Relaxed structures: K0.5Ag0.5NbO3/CaSnO3 on KTaO3(001)

Each layer is strained to the substrate's lattice, and an alloy is one ordered cell. In a superlattice, the layers' middles were held while the interfaces relaxed.

Bulk CaSnO3, strained in its (001) plane, started from a⁻a⁻c⁻ tilts (CaSnO3), relaxed in r2SCAN:
{"group": "Imma", "cell": {"a": 5.643, "b": 7.895, "c": 5.643}, "sites": [["Ca", "4e", 0, 0.25, 0.4786], ["O", "4e", 0, 0.25, 0.8905], ["O", "8g", 0.25, 0.0615, 0.25], ["Sn", "4a", 0, 0, 0]]}

A superlattice of the two layers (6 Ag, 11 Ca, 7 K, 13 Nb, 72 O and 11 Sn atoms), relaxed in r2SCAN:
120
Lattice="5.643 0 0 0 5.643 0 0 0 47.4219" pbc="T T T"
Sn 5.62 5.635 0.003
O 3.983 1.282 0.344
O 4.351 4.066 0.401
Ca 5.575 2.598 1.906
Ca 2.841 5.394 1.95
O 0.517 0.242 1.968
O 2.317 2.93 1.953
O 3.933 1.13 3.518
O 4.508 3.96 3.492
Sn 5.623 0.012 3.93
Sn 2.824 2.818 3.934
O 1.689 4.509 4.3
O 1.13 1.68 4.357
Ca 2.75 0.27 5.881
O 3.405 2.61 5.892
Ca 0.061 3.092 5.894
O 5.057 5.42 5.891
O 1.134 1.679 7.433
O 1.688 4.5 7.433
Sn 0 0 7.854
Sn 2.821 2.821 7.854
O 3.955 1.143 8.274
O 4.509 3.964 8.274
O 0.583 0.216 9.817
Ca 5.58 2.55 9.817
O 2.238 3.037 9.817
Ca 2.884 5.372 9.817
O 3.955 1.143 11.36
O 4.509 3.964 11.36
Sn 0 0 11.78
Sn 2.821 2.821 11.78
O 1.134 1.679 12.201
O 1.688 4.5 12.201
Ca 2.759 0.271 13.744
O 3.405 2.606 13.744
Ca 0.063 3.093 13.744
O 5.06 5.427 13.744
O 1.136 1.673 15.263
O 1.684 4.501 15.291
Sn 5.636 0.01 15.706
Sn 2.818 2.818 15.703
O 3.943 1.136 16.123
O 4.502 3.971 16.15
O 0.563 0.232 17.665
Ca 5.565 2.589 17.731
O 2.24 3.012 17.653
Ca 2.867 5.367 17.669
O 3.959 1.185 19.228
O 4.416 4.011 19.303
Sn 5.63 0.012 19.623
Sn 2.757 2.798 19.63
O 1.039 1.721 20.017
O 1.524 4.382 19.953
K 2.795 0.139 21.603
Ca 0.037 3.115 21.589
O 3.234 2.822 21.673
O 5.369 5.482 21.705
O 1.259 1.551 23.365
O 1.525 4.291 23.437
Nb 5.619 0.169 23.599
Nb 2.871 2.963 23.594
O 4.111 1.272 23.722
O 4.406 4.054 23.81
O 0.136 0.053 25.584
Ag 0.037 2.81 25.634
O 2.637 2.798 25.576
K 2.818 5.619 25.61
O 4.241 1.445 27.503
O 4.224 4.258 27.492
O 1.414 1.423 27.65
Nb 2.813 2.684 27.561
O 1.417 4.252 27.619
Nb 0.009 5.497 27.562
O 5.606 0.021 29.542
O 2.869 2.833 29.547
Ag 5.635 2.748 29.583
K 2.827 5.608 29.56
Nb 0 0 31.53
O 1.411 1.411 31.528
O 4.233 1.412 31.528
Nb 2.821 2.821 31.53
O 1.41 4.231 31.531
O 4.232 4.232 31.532
O 0 0.003 33.516
K 2.822 0 33.516
Ag 0 2.821 33.516
O 2.821 2.82 33.516
Nb 0 0 35.503
O 1.411 1.411 35.505
O 4.233 1.412 35.504
Nb 2.821 2.821 35.503
O 1.41 4.231 35.501
O 4.232 4.232 35.501
K 2.821 0 37.489
Ag 0 2.822 37.489
O 2.822 2.823 37.489
O 0 5.64 37.489
O 1.377 1.429 39.426
Nb 0.128 0.005 39.492
O 4.193 1.402 39.494
Nb 2.946 2.82 39.468
O 1.385 4.231 39.459
O 4.203 4.235 39.519
K 2.824 0.002 41.457
O 0.076 0.051 41.459
Ag 0.003 2.807 41.461
O 2.714 2.792 41.464
O 4.317 4.166 43.282
O 4.214 1.364 43.385
Nb 2.698 2.838 43.427
O 1.507 4.291 43.504
Nb 5.51 5.636 43.468
O 1.399 1.465 43.569
K 2.781 0.062 45.408
Ag 5.559 2.835 45.403
O 3.09 2.866 45.447
O 5.473 5.53 45.404
O 1.159 1.72 47.166
O 1.658 4.457 47.341
Nb 2.741 2.836 47.382
